Relaxed crystal structures

MgPd3 (I4/mmm), relaxed in r2SCAN:
{"group": "I4/mmm", "cell": {"a": 3.963, "c": 7.764}, "sites": [["Pd", "2a", 0, 0, 0], ["Pd", "4d", 0, 0.5, 0.25], ["Mg", "2b", 0, 0, 0.5]]}

Pd3Cu (I4/mmm), relaxed in OFR2:
{"group": "I4/mmm", "cell": {"a": 3.793, "c": 7.727}, "sites": [["Pd", "2a", 0, 0, 0], ["Pd", "4d", 0, 0.5, 0.25], ["Cu", "2b", 0, 0, 0.5]]}
